Relaxed point defects in LaMnTi2O6 (Pmc21)

Each is one defect in a periodic cell, named by the atoms that it adds and removes. Nearby atoms may have rearranged, and its site needn't be the most stable one. Unless it was free, the lattice is the bulk crystal's, which may come from another functional.

One O vacancy (La8Mn8O47Ti16, net moment 32 μB), relaxed in r2SCAN:
79
Lattice="0 10.8059 0 -7.7623 -5.4029 5.4506 -15.5246 0 21.8026" pbc="T T T"
O -1.614 2.482 1.549
O -1.591 7.897 1.535
Ti -2.053 4.053 2.725
O -3.881 -1.914 2.839
Ti -2.065 9.473 2.753
O -3.881 3.445 2.971
Mn -3.881 4.023 5.288
Ti -5.703 1.366 5.438
Ti -5.699 6.731 5.434
La -7.807 3.993 5.618
La -7.732 -1.401 5.677
O -5.414 5.068 6.424
O -5.476 -0.293 6.462
O -6.155 2.505 6.973
O -5.977 7.881 7.027
O -7.828 -0.991 8.134
O -7.748 4.475 8.094
La -7.737 1.372 8.363
La -7.703 6.846 8.353
O -10.112 0.32 9.139
O -10.077 5.748 9.155
O -9.391 -2.477 9.723
O -9.364 2.9 9.701
O -7.737 6.385 10.804
O -7.771 0.98 10.869
Ti -9.826 1.328 10.884
Ti -9.822 6.769 10.889
O -11.643 1.906 10.975
O -11.643 -3.473 11.124
Mn -11.643 3.956 11.238
O -10.111 -0.335 11.874
O -10.049 5.11 11.913
O -9.369 7.908 12.424
O -9.548 2.478 12.478
Mn -11.643 1.469 13.458
Mn -11.643 6.718 13.516
Ti -13.469 -1.347 13.627
Ti -9.818 9.459 13.627
Ti -13.178 4.05 13.657
Ti -10.109 4.05 13.657
O -11.643 -1.96 13.855
O -13.156 0.327 14.628
O -13.182 5.765 14.645
O -13.905 -2.471 15.173
O -13.725 2.944 15.192
Mn -11.643 9.441 16.157
Mn -11.643 3.945 16.314
Ti -13.454 1.324 16.375
Ti -13.455 6.757 16.367
La -15.48 3.993 16.519
La -15.555 -1.401 16.578
O -13.193 -0.372 17.333
O -13.186 5.087 17.358
O -13.934 2.494 17.887
O -13.911 7.885 17.901
O -15.459 -0.991 19.035
O -15.539 4.475 18.995
La -15.55 1.372 19.265
La -15.584 6.846 19.254
O -17.867 0.362 20.096
O -17.893 5.73 20.079
O -17.324 -2.459 20.643
O -17.144 2.932 20.624
O -15.55 6.385 21.705
O -15.516 0.98 21.771
Ti -17.594 1.354 21.818
Ti -17.595 6.727 21.826
O -19.406 1.958 22.083
O -19.406 -3.549 22.171
O -17.863 -0.316 22.809
O -17.856 5.031 22.783
Mn -19.406 1.354 24.383
Mn -19.406 6.795 24.419
Ti -21.234 4.053 24.528
Ti -21.222 -1.333 24.555
O -20.973 0.345 25.507
O -20.937 5.723 25.491
O -21.685 -2.503 26.053
O -21.658 2.926 26.075
